Relaxed structures from a DFT study of these cases:
- an O vacancy with added 2 H near the interface of amorphous Al2O3 on amorphous InGaZnO4
- an O vacancy near the interface of amorphous Al2O3 on amorphous InGaZnO4

They can include metastable forms and reference structures, such as a clean host or a free molecule. Learned potentials proposed many of the starting structures, and made any amorphous part.

A periodic cell (Al52Ga20H2In20O157Zn20), relaxed in r2SCAN:
271
Lattice="11 0 0 0 11 0 0 0 25.6374" pbc="T T T"
O 0.279 9.942 0.222
Ga 8.271 3.721 0.314
O 7.526 9.441 0.291
In 2.501 3.83 0.455
Zn 6.822 0.208 0.589
Zn 3.567 0.572 0.695
O 5.635 7.136 0.703
In 3.372 7.141 0.753
O 1.367 7.741 1.038
Ga 5.716 5.22 1.141
O 8.924 5.313 1.075
In 10.905 6.132 1.129
In 9.401 9.059 1.096
O 5.89 3.191 1.195
O 3.834 5.234 1.314
H 3.085 10.118 1.486
O 3.091 2.199 1.645
O 9.067 2.639 1.589
O 0.425 0.996 1.728
Zn 10.946 2.903 1.686
Zn 1.567 9.654 1.76
O 5.451 0.253 2.111
O 0.932 4.482 2.14
H 4.999 7.801 2.292
O 8.932 10.505 2.54
Ga 5.805 2.011 2.559
O 9.734 7.46 2.551
O 4.096 8.03 2.614
O 6.415 5.575 2.922
Zn 8.523 5.712 2.999
Ga 10.508 0.25 3.124
Ga 2.884 2 3.439
O 0.551 9.664 3.448
Zn 8.821 2.742 3.521
O 1.278 6.755 3.612
In 4.452 9.999 3.639
O 7.22 1.761 3.7
O 4.65 2.602 3.896
Ga 1.467 4.901 3.9
Ga 10.877 7.911 3.958
O 6.289 9.133 3.953
O 2.91 0.3 4.094
Zn 5.167 4.587 4.128
O 9.403 4.402 4.235
Zn 3.117 7.096 4.197
In 7.6 10.729 4.237
O 1.705 3.027 4.332
O 10.175 1.405 4.515
O 3.348 5.189 4.494
In 6.305 7.189 4.585
Zn 1.716 10.024 5.046
O 3.241 8.787 5.077
O 8.189 6.759 5.176
Ga 5.66 2.221 5.546
Zn 0.103 3.008 5.566
O 6.366 3.94 5.554
O 6.242 0.503 5.749
O 8.897 10.029 5.678
O 0.917 4.936 5.784
O 10.828 8.09 5.757
In 8.492 4.798 6.083
O 5.118 6.731 6.228
In 2.798 4.012 6.333
In 9.92 0.589 6.608
O 4.064 2.244 6.564
O 0.968 10.699 6.717
Zn 0.43 6.502 6.768
In 8.863 8.174 6.76
O 9.615 2.764 6.934
In 3.922 8.218 7.037
Zn 2.672 0.888 7.131
O 1.414 2.541 7.128
O 4.117 10.325 7.379
Zn 5.711 5.351 7.523
O 9.614 6.206 7.496
O 1.843 7.658 7.639
In 6.356 10.767 7.697
O 7.072 8.754 7.823
O 7.46 4.505 7.893
Ga 0.876 9.261 7.914
O 4.005 4.462 7.973
O 8.403 0.459 8.128
O 6.045 1.864 8.542
In 8.054 2.582 8.537
Ga 4.37 2.692 8.53
O 10.15 8.984 8.571
In 0.251 3.088 8.787
O 3.281 1.177 9.122
Zn 8.647 5.515 9.106
O 4.214 8.302 9.159
O 10.895 1.059 9.309
Ga 3.858 10.2 9.283
O 5.916 6.088 9.385
O 1.941 9.739 9.403
Zn 2.278 7.58 9.646
O 9.464 3.775 9.681
In 6.337 8.13 9.702
O 5.675 10.425 9.858
O 1.713 3.868 10.018
In 9.293 10.97 10.023
Zn 1.561 0.527 10.06
Ga 10.027 7.904 10.143
O 8.356 7.071 10.264
O 4.564 3.377 10.374
O 0.519 6.916 10.413
Zn 6.046 1.323 10.529
Ga 4.718 5.246 10.461
O 8.002 1.56 10.586
O 3.204 6.36 10.827
Ga 2.9 2.945 11.178
O 9.793 9.39 11.284
In 1.242 5.296 11.614
O 2.111 1.367 11.66
In 9.164 2.872 11.739
O 3.398 9.358 11.827
Zn 7.537 6.297 11.993
Ga 4.225 7.508 12
O 5.904 8.473 11.981
O 5.433 5.924 12.115
O 5.178 1.238 12.238
O 10.935 3.7 12.272
Zn 5.035 10.331 12.34
O 8.086 4.54 12.407
O 2.862 4.158 12.536
O 10.087 1.065 12.714
Ga 0.907 1.266 13.025
Ga 9.801 8.954 13.086
O 8.312 7.763 13.23
Ga 2.288 9.136 13.31
O 0.544 8.286 13.412
Zn 4.324 4.869 13.473
O 3.234 7.373 13.522
Ga 5.911 2.03 13.685
O 0.662 5.599 13.672
O 7.769 2.185 13.763
Ga 6.693 8.448 13.775
O 1.507 10.758 13.9
O 5.856 3.827 14.055
Al 0.049 4.005 14.056
Al 7.725 4.064 14.065
O 6.258 10.206 14.057
O 0.943 2.501 14.341
Al 0.659 6.999 14.643
O 9.482 9.952 14.581
In 9.298 1.076 14.768
O 9.421 3.826 14.839
O 7.449 5.591 15.039
O 3.109 9.261 15.111
O 5.728 7.622 15.226
O 4.106 5.715 15.348
Al 3.633 7.533 15.326
O 5.302 1.454 15.38
O 10.204 7.248 15.593
Al 1.926 10.456 15.635
Al 6.179 10.941 15.659
O 3.052 3.417 15.818
Al 5.81 5.707 15.825
O 1.964 6.808 15.775
Al 8.643 6.501 16.028
Al 9.82 8.987 16.042
Al 1.389 2.533 16.08
O 0.648 4.275 16.098
Al 2.432 5.067 16.077
O 7.82 0.32 16.216
O 2.227 1.011 16.308
Al 4.581 2.777 16.399
O 8.18 8.252 16.355
O 0.452 9.683 16.369
O 10.508 1.885 16.481
Al 9.803 3.593 16.659
O 5.719 4.121 16.784
O 5.525 9.768 16.789
Al 6.501 8.231 16.924
O 8.052 2.831 17.225
O 8.913 5.167 17.192
O 3.951 7.685 17.286
O 6.627 6.404 17.37
Al 7.26 4.345 17.616
O 2.707 10.185 17.711
Al 7.879 1.175 17.759
O 2.507 5.222 17.85
Al 4.17 9.335 17.821
O 4.268 1.956 17.92
Al 2.611 1.074 18.139
O 1.518 2.597 18.059
Al 0.963 9.605 18.082
Al 2.705 6.895 18.303
O 10.293 3.533 18.497
O 6.461 0.562 18.633
Al 10.856 1.809 18.625
Al 1.133 4.324 18.623
O 1.349 7.966 18.559
O 10.165 9.116 18.559
O 6.724 8.519 18.709
O 0.835 0.229 18.827
O 9.289 0.839 18.759
O 0.099 5.766 18.893
Al 7.187 6.805 19.135
Al 9.437 5.064 19.207
O 7.45 4.756 19.33
O 8.921 6.851 19.325
Al 10.668 7.458 19.262
Al 5.089 1.541 19.458
O 4.534 9.374 19.61
Al 9.449 10.323 19.645
Al 6.357 10.005 19.76
O 3.309 0.913 19.884
O 3.441 6.76 19.916
O 1.863 4.264 20.33
O 5.931 6.412 20.337
O 0.415 1.946 20.443
O 5.956 2.831 20.44
O 7.96 10.179 20.496
Al 0.937 0.232 20.71
Al 4.822 7.79 20.688
Al 6.131 4.649 20.772
O 2.024 9.78 20.826
O 5.546 0.377 20.865
O 9.74 4.731 20.945
Al 3.719 10.483 20.919
Al 2.925 5.505 21.035
O 0.061 7.503 20.995
O 10.401 10.411 21.083
Al 1.279 3.028 21.462
O 6.157 8.79 21.474
O 4.356 4.618 21.639
Al 1.62 8.199 21.74
Al 6.576 1.684 21.795
Al 0.025 5.81 21.803
O 3.593 8.272 21.954
O 1.8 6.319 22.13
Al 7.557 9.626 22.12
O 8.239 2.365 22.234
O 7.148 4.886 22.302
Al 8.832 4.218 22.384
O 0.98 0.491 22.529
O 2.677 2.473 22.476
O 0.436 4.015 22.629
O 3.833 10.926 22.733
Al 4.122 3.389 22.895
Al 10.568 10.278 22.862
O 6.964 0.117 22.987
O 9.013 9.092 22.991
O 5.596 2.432 23.098
O 9.758 5.96 23.095
O 0.715 8.89 23.238
Al 2.454 0.877 23.291
Al 4.143 7.976 23.568
Al 6.521 5.758 23.722
O 4.967 6.474 23.684
Al 5.324 10.839 23.692
Al 9.218 7.477 23.761
Al 8.688 1.742 23.853
O 9.986 0.56 24.178
O 9.296 3.554 24.19
O 7.528 7.157 24.22
Al 0.075 3.982 24.317
O 5.341 9.145 24.272
O 4.037 3.482 24.666
O 2.777 8.118 24.66
O 2.153 0.597 24.962
Al 5.706 2.674 24.993
Al 0.968 8.449 24.96
O 6.645 4.575 25.08
O 5.152 0.838 25.152
O 7.477 1.944 25.153
O 1.005 5.197 25.184
O 10.218 7.693 25.217
Al 6.502 8.195 25.246
O 0.583 2.628 25.344
Al 0.439 0.776 25.505

A periodic cell (Al52Ga20H2In20O157Zn20, charge +1, net moment 1 μB), relaxed in r2SCAN:
271
Lattice="11 0 0 0 11 0 0 0 25.6374" pbc="T T T"
H 4.356 9.51 0.241
Ga 8.317 3.727 0.304
O 7.532 9.454 0.308
O 0.345 9.921 0.303
In 2.525 3.915 0.46
Zn 6.821 0.224 0.605
O 5.68 7.094 0.627
Zn 3.663 0.764 0.674
H 4.036 9.635 0.915
In 3.534 7.26 1.042
Ga 5.719 5.213 1.099
O 8.926 5.335 1.068
In 9.418 9.118 1.106
O 5.859 3.187 1.179
In 10.915 6.152 1.176
O 1.441 7.739 1.159
O 3.854 5.246 1.374
O 9.081 2.663 1.607
O 3.017 2.267 1.688
Zn 10.97 2.898 1.68
O 0.403 0.99 1.764
Zn 1.57 9.635 1.906
O 5.271 0.31 2.051
O 0.882 4.495 2.191
O 9.665 7.506 2.534
Ga 5.698 2.041 2.558
O 8.83 10.522 2.598
O 6.359 5.579 2.895
Zn 8.43 5.772 2.941
O 4.245 7.838 2.978
Ga 10.405 0.309 3.139
Ga 2.811 2.026 3.477
Zn 8.76 2.793 3.511
O 0.41 9.704 3.518
In 4.249 9.931 3.535
O 7.109 1.834 3.695
O 1.098 6.723 3.703
O 4.577 2.653 3.917
Zn 4.983 4.68 4.037
Ga 1.305 4.871 3.98
Ga 10.749 7.944 3.979
O 2.86 0.36 4.204
O 9.232 4.493 4.235
In 6.067 7.384 4.247
Zn 2.919 7.124 4.287
O 6.118 9.463 4.299
O 1.59 2.997 4.375
In 7.614 10.903 4.416
O 10.01 1.467 4.489
O 3.182 5.183 4.564
O 7.935 6.941 5.033
Zn 1.588 10.095 5.057
O 3.042 8.824 5.171
O 6.178 4.137 5.521
Ga 5.648 2.355 5.553
Zn 0.018 2.817 5.637
O 10.693 8.081 5.774
O 8.884 10.13 5.848
O 0.758 4.849 5.867
In 8.232 5.002 5.959
O 6.622 0.912 6.057
O 5.079 6.798 6.054
In 2.697 3.991 6.353
O 4.057 2.27 6.571
Zn 0.289 6.481 6.737
In 8.719 8.209 6.716
O 0.948 10.672 6.79
In 3.957 8.252 6.986
In 9.908 0.433 7.094
Zn 2.703 0.854 7.098
O 9.661 2.553 7.12
O 1.413 2.479 7.164
Zn 5.603 5.364 7.37
O 9.405 6.239 7.387
O 4.186 10.351 7.375
O 1.816 7.564 7.6
O 7.386 4.449 7.8
O 6.965 8.771 7.809
In 6.355 10.818 7.8
Ga 0.874 9.154 7.877
O 3.931 4.484 7.971
O 8.335 0.376 8.514
Ga 4.306 2.702 8.527
O 10.143 8.904 8.472
O 5.98 1.899 8.646
In 7.992 2.575 8.557
In 0.191 3.074 8.779
Zn 8.494 5.54 9.028
O 3.252 1.15 9.093
O 4.187 8.281 9.104
O 10.838 1.008 9.284
O 5.877 6.078 9.27
Ga 3.835 10.177 9.279
O 1.929 9.7 9.363
Zn 2.233 7.533 9.593
O 9.413 3.856 9.655
In 6.291 8.12 9.683
O 5.613 10.418 9.938
Zn 1.547 0.509 9.983
O 1.622 3.905 10.01
Ga 9.96 7.95 10.085
O 8.285 7.097 10.218
O 4.463 3.397 10.369
Ga 4.665 5.262 10.364
O 0.441 6.933 10.385
In 9.293 0.232 10.495
Zn 5.938 1.412 10.576
O 7.87 1.785 10.695
O 3.158 6.36 10.797
Ga 2.804 2.997 11.185
O 9.726 9.373 11.288
O 2.061 1.38 11.591
In 1.172 5.342 11.62
In 9.122 3.079 11.718
O 3.396 9.34 11.798
O 5.393 5.902 12.03
Zn 7.474 6.383 11.991
Ga 4.204 7.49 11.982
O 5.906 8.435 11.985
O 5.132 1.235 12.286
O 10.952 3.664 12.299
Zn 5.044 10.318 12.292
O 10.05 1.021 12.446
O 8.095 4.678 12.478
O 2.782 4.182 12.567
Ga 0.85 1.242 12.941
Ga 9.795 8.938 13.093
O 8.294 7.79 13.253
Ga 2.283 9.128 13.286
Zn 4.316 4.855 13.442
O 0.535 8.284 13.403
O 3.228 7.364 13.508
O 0.547 5.622 13.646
Ga 5.928 2.025 13.698
O 7.795 2.208 13.755
Ga 6.677 8.467 13.808
O 1.484 10.758 13.843
O 5.858 3.831 14.027
Al 0.036 4.001 14.101
Al 7.711 4.1 14.098
O 6.257 10.225 14.062
O 0.767 2.376 14.348
Al 0.632 7.002 14.644
O 9.51 10.014 14.555
In 9.3 1.128 14.796
O 9.394 3.816 14.87
O 7.435 5.614 15.07
O 3.074 9.259 15.088
O 5.71 7.634 15.239
O 4.105 5.71 15.335
Al 3.615 7.533 15.322
O 5.327 1.47 15.396
O 10.187 7.284 15.598
Al 1.896 10.467 15.59
O 1.953 6.788 15.745
Al 6.184 10.948 15.678
O 3.042 3.394 15.784
Al 5.797 5.734 15.85
O 0.659 4.258 16.006
Al 9.809 9.029 16.031
Al 1.368 2.51 16.072
Al 2.437 5.054 16.062
Al 8.631 6.528 16.056
O 7.832 0.332 16.23
O 2.219 0.999 16.299
O 8.167 8.295 16.341
Al 4.58 2.786 16.404
O 0.444 9.706 16.369
O 10.493 1.889 16.524
Al 9.777 3.59 16.692
O 5.716 4.139 16.791
O 5.518 9.775 16.802
Al 6.502 8.25 16.948
O 8.923 5.181 17.203
O 8.047 2.841 17.255
O 3.942 7.687 17.284
O 6.644 6.423 17.385
Al 7.259 4.365 17.632
O 2.72 10.194 17.734
Al 7.89 1.178 17.787
O 2.5 5.217 17.836
O 4.276 1.962 17.922
Al 4.173 9.332 17.851
Al 2.622 1.07 18.142
O 1.524 2.6 18.051
Al 0.977 9.613 18.083
Al 2.715 6.887 18.319
O 10.314 3.546 18.508
O 6.471 0.555 18.646
O 1.367 7.972 18.557
O 10.191 9.126 18.587
Al 10.871 1.813 18.651
Al 1.155 4.319 18.663
O 6.74 8.529 18.725
O 9.302 0.852 18.791
O 0.848 0.23 18.85
O 0.128 5.772 18.916
Al 9.459 5.08 19.227
Al 7.209 6.819 19.162
O 7.473 4.777 19.341
O 8.947 6.865 19.345
Al 10.699 7.47 19.29
Al 5.109 1.546 19.464
O 4.549 9.37 19.64
Al 9.488 10.335 19.674
Al 6.379 10.002 19.793
O 3.331 0.924 19.892
O 3.46 6.756 19.926
O 1.895 4.25 20.349
O 6.007 2.83 20.431
O 5.956 6.419 20.365
O 0.447 1.941 20.468
O 7.994 10.178 20.509
Al 0.968 0.226 20.742
Al 4.842 7.788 20.733
Al 6.164 4.649 20.786
O 5.57 0.387 20.886
O 2.061 9.779 20.864
Al 3.744 10.503 20.929
O 9.781 4.734 20.958
Al 2.959 5.495 21.048
O 0.108 7.505 21.024
O 10.434 10.408 21.123
Al 1.319 3.013 21.49
O 6.19 8.808 21.483
O 4.385 4.591 21.623
Al 6.621 1.692 21.793
Al 0.065 5.803 21.825
Al 1.669 8.188 21.782
O 3.611 8.23 22.012
Al 7.617 9.612 22.131
O 8.296 2.34 22.248
O 1.835 6.291 22.155
O 7.214 4.864 22.297
Al 8.888 4.181 22.389
O 2.712 2.456 22.512
O 1.016 0.482 22.577
O 0.458 3.99 22.649
O 3.864 10.917 22.744
Al 4.155 3.391 22.906
Al 10.623 10.251 22.903
O 7.026 0.11 22.995
O 9.069 9.074 23.018
O 5.651 2.466 23.091
O 9.821 5.945 23.131
Al 2.497 0.859 23.336
O 0.79 8.873 23.307
O 5.041 6.408 23.607
Al 4.161 7.873 23.622
Al 6.6 5.74 23.714
Al 5.377 10.799 23.656
Al 9.297 7.463 23.796
Al 8.72 1.698 23.872
O 10.024 0.521 24.234
O 9.331 3.527 24.211
O 7.6 7.141 24.227
O 5.388 9.099 24.238
Al 0.103 3.956 24.336
O 4.062 3.467 24.683
O 2.853 7.998 24.779
O 2.222 0.529 25.027
Al 5.762 2.683 24.97
Al 1.066 8.413 25.038
O 5.215 0.837 25.096
O 6.691 4.548 25.075
O 7.517 1.932 25.177
O 0.988 5.185 25.227
Al 6.564 8.177 25.23
O 10.281 7.698 25.27
O 0.638 2.598 25.351
Al 0.486 0.751 25.549

A periodic cell (Al52Ga20H2In20O157Zn20), relaxed in r2SCAN:
271
Lattice="11 0 0 0 11 0 0 0 25.6374" pbc="T T T"
O 7.593 9.437 0.216
Ga 8.295 3.753 0.29
O 0.372 9.935 0.286
In 2.505 3.838 0.486
O 5.681 7.055 0.591
Zn 7.088 0.26 0.782
Zn 3.511 0.541 0.809
In 3.511 7.228 1.026
In 9.453 9.128 1.03
H 5.049 9.59 0.976
Ga 5.698 5.202 1.064
O 8.946 5.341 1.066
O 5.831 3.216 1.162
In 10.932 6.168 1.189
O 1.433 7.763 1.172
O 3.83 5.21 1.353
H 5.36 9.05 1.378
O 9.022 2.685 1.627
O 0.326 1.021 1.723
Zn 10.922 2.932 1.667
O 3.034 2.173 1.759
Zn 1.677 9.749 1.859
O 0.885 4.498 2.176
O 5.821 0.374 2.339
O 8.689 10.66 2.377
O 9.584 7.564 2.49
Ga 5.738 2.178 2.604
O 6.324 5.579 2.86
Zn 8.37 5.847 2.913
Ga 10.273 0.325 3.043
O 4.137 7.722 2.98
O 0.323 9.754 3.418
In 3.934 9.934 3.416
Zn 8.811 2.915 3.539
Ga 2.777 2.051 3.566
O 0.948 6.716 3.684
O 7.092 2.179 3.868
O 4.535 2.73 3.924
Ga 10.656 8.011 3.928
Zn 4.899 4.747 3.978
Ga 1.226 4.886 3.998
In 7.203 10.941 4.098
O 9.295 4.626 4.231
Zn 2.773 7.124 4.247
In 5.907 7.4 4.24
O 1.466 3.037 4.324
O 5.753 9.462 4.34
O 10.013 1.472 4.453
O 2.799 0.522 4.594
O 3.11 5.203 4.577
O 7.807 6.971 4.955
O 2.807 8.841 5.094
Zn 1.388 10.148 5.06
O 8.617 10.068 5.389
Ga 5.725 2.508 5.505
O 6.117 4.332 5.521
Zn 0.11 2.933 5.715
O 10.56 8.169 5.721
O 6.527 0.93 5.939
O 0.792 4.956 5.949
In 8.206 5.067 5.929
O 4.941 6.875 6.073
In 9.628 0.551 6.416
In 2.738 4.167 6.473
O 4.161 2.475 6.603
In 8.572 8.272 6.55
Zn 2.83 0.981 6.737
Zn 0.214 6.61 6.733
O 0.625 10.757 6.72
In 3.781 8.354 6.904
O 9.696 2.622 7.02
O 1.517 2.532 7.157
Zn 5.598 5.453 7.343
O 4.088 10.454 7.256
O 9.318 6.362 7.351
O 1.651 7.759 7.608
In 6.3 10.862 7.67
O 7.387 4.452 7.765
O 6.962 8.843 7.768
Ga 0.729 9.374 7.94
O 8.38 0.429 8.122
O 3.966 4.589 8.103
In 8.052 2.579 8.5
O 6.043 1.909 8.645
Ga 4.363 2.734 8.566
O 10.038 9.075 8.658
In 0.23 3.039 8.788
Zn 8.484 5.541 9.001
O 4.12 8.393 9.004
O 3.309 1.209 9.141
O 5.888 6.171 9.222
Ga 3.809 10.305 9.164
O 1.894 9.822 9.356
O 10.892 1.158 9.611
O 9.407 3.83 9.608
Zn 2.212 7.679 9.583
In 6.235 8.195 9.643
O 5.643 10.417 9.782
O 1.695 3.898 9.976
In 9.317 10.913 9.962
Zn 1.622 0.589 10.119
O 8.275 7.072 10.22
Ga 9.938 7.906 10.155
Ga 4.641 5.313 10.266
O 4.535 3.441 10.382
O 0.458 6.949 10.373
Zn 6.068 1.288 10.551
O 8.031 1.498 10.572
O 3.17 6.451 10.734
Ga 2.877 3.012 11.183
O 9.726 9.379 11.316
In 1.224 5.357 11.565
O 2.174 1.418 11.734
In 9.172 2.837 11.68
O 3.354 9.366 11.844
Zn 7.489 6.261 11.945
O 5.871 8.506 11.943
O 5.414 5.939 11.963
Ga 4.203 7.52 11.968
O 5.213 1.229 12.248
O 10.941 3.704 12.152
O 8.126 4.528 12.39
Zn 4.973 10.338 12.393
O 2.836 4.265 12.502
O 10.126 1.132 12.805
Ga 0.952 1.29 13.091
Ga 9.779 8.914 13.102
O 8.279 7.732 13.202
Ga 2.269 9.123 13.338
Zn 4.352 4.915 13.409
O 0.539 8.26 13.42
O 3.26 7.343 13.512
Ga 5.921 2.049 13.698
O 0.611 5.582 13.652
O 7.776 2.194 13.8
Ga 6.675 8.435 13.756
Al 0.001 3.98 13.904
O 1.506 10.758 13.944
O 5.867 3.858 14.001
Al 7.758 4.064 14.054
O 6.237 10.188 14.065
O 1.013 2.613 14.346
O 9.479 9.92 14.585
Al 0.657 6.961 14.65
In 9.294 1.055 14.796
O 9.475 3.853 14.835
O 7.469 5.572 15.042
O 3.095 9.225 15.114
O 5.739 7.607 15.221
Al 3.651 7.503 15.329
O 5.315 1.448 15.384
O 4.134 5.692 15.351
O 10.207 7.22 15.599
Al 1.936 10.431 15.684
Al 6.181 10.923 15.672
Al 5.833 5.674 15.833
O 1.979 6.761 15.755
O 3.071 3.396 15.868
Al 9.827 8.959 16.043
Al 1.393 2.525 16.114
Al 2.483 5.051 16.126
Al 8.651 6.47 16.057
O 7.826 0.279 16.234
O 2.237 0.998 16.327
O 10.531 1.868 16.424
Al 4.593 2.744 16.437
O 0.699 4.259 16.38
O 8.197 8.228 16.373
O 0.45 9.657 16.405
Al 9.848 3.568 16.678
O 5.751 4.083 16.782
O 5.531 9.748 16.804
Al 6.516 8.212 16.937
O 8.079 2.775 17.225
O 8.923 5.123 17.204
O 3.969 7.67 17.302
O 6.645 6.384 17.372
Al 7.291 4.284 17.626
O 2.72 10.154 17.712
Al 7.911 1.126 17.786
O 2.595 5.22 17.894
Al 4.194 9.314 17.863
O 4.298 1.908 17.951
O 1.531 2.532 18.126
Al 0.971 9.566 18.12
Al 2.63 1.036 18.175
Al 2.759 6.883 18.361
O 10.282 3.472 18.54
Al 1.133 4.314 18.517
O 1.382 7.933 18.592
O 10.194 9.073 18.624
O 6.498 0.515 18.671
Al 10.893 1.783 18.738
O 6.757 8.492 18.722
O 9.332 0.796 18.782
O 0.865 0.181 18.89
O 0.1 5.736 18.877
Al 7.205 6.773 19.148
Al 9.457 5.019 19.238
O 7.466 4.702 19.338
Al 10.693 7.414 19.303
O 8.936 6.806 19.368
Al 5.121 1.483 19.492
O 4.562 9.33 19.648
Al 9.491 10.291 19.699
Al 6.397 9.948 19.809
O 3.346 0.858 19.918
O 3.472 6.749 19.976
O 1.853 4.255 20.318
O 5.956 6.364 20.352
O 0.439 1.888 20.525
O 5.993 2.769 20.477
O 8 10.168 20.549
Al 0.985 0.177 20.775
Al 6.159 4.597 20.78
Al 4.861 7.745 20.757
O 5.575 0.32 20.907
O 2.07 9.735 20.883
O 9.775 4.691 20.977
Al 2.953 5.45 21.043
O 0.116 7.444 21.033
Al 3.768 10.438 20.983
O 10.446 10.362 21.139
Al 1.325 3.015 21.467
O 6.224 8.745 21.473
O 4.38 4.54 21.628
Al 6.594 1.621 21.834
Al 0.086 5.75 21.837
Al 1.681 8.145 21.79
O 3.637 8.256 22.026
O 1.863 6.269 22.174
Al 7.6 9.589 22.169
O 8.265 2.301 22.264
O 7.196 4.824 22.297
Al 8.861 4.135 22.389
O 2.705 2.43 22.491
O 1.024 0.422 22.606
O 0.49 3.983 22.653
O 3.884 10.908 22.803
Al 4.148 3.347 22.921
Al 10.627 10.21 22.915
O 7.001 0.08 23.046
O 9.076 9.051 23.028
O 5.607 2.357 23.15
O 9.849 5.902 23.158
Al 2.5 0.851 23.344
O 0.796 8.828 23.309
O 5.027 6.399 23.582
Al 4.18 7.89 23.637
Al 6.586 5.725 23.703
Al 9.308 7.432 23.792
Al 5.363 10.803 23.796
Al 8.693 1.675 23.886
O 10.008 0.511 24.241
O 9.318 3.507 24.204
O 7.603 7.115 24.201
O 5.407 9.079 24.24
Al 0.087 4.006 24.331
O 4.038 3.427 24.696
O 2.885 8.061 24.812
O 2.187 0.59 25.029
Al 5.696 2.58 25.032
Al 1.08 8.412 25.049
O 6.7 4.547 25.065
O 7.495 1.904 25.196
O 1.006 5.199 25.234
Al 6.579 8.165 25.215
O 5.15 0.764 25.29
O 10.303 7.686 25.255
O 0.61 2.634 25.352
Al 0.453 0.777 25.521
